Relaxed surfaces of Ca3Zn2Cu2P4 (P-3m1)

Miller indices refer to the conventional cell with roughly a = 4.0 Å, c = 14.6 Å. A slab's termination, or an adsorbate's site, needn't be the most stable one. Unless it was free, the lattice is the bulk crystal's, which may come from another functional.

A (0001) slab (3 Ca, 2 Cu, 4 P and 2 Zn atoms), relaxed in r2SCAN:
11
Lattice="4.0139 0 0 -2.007 3.4761 0 0 0 27.8731" pbc="T T F"
Zn 2.007 1.159 7.735
P 0 2.317 8.092
Ca 0 0 10.009
P 2.007 1.159 11.968
Cu 0 2.317 11.953
Ca 0 0 13.937
Cu 2.007 1.159 15.92
P 0 2.317 15.905
Ca 0 0 17.864
P 2.007 1.159 19.781
Zn 0 2.317 20.138
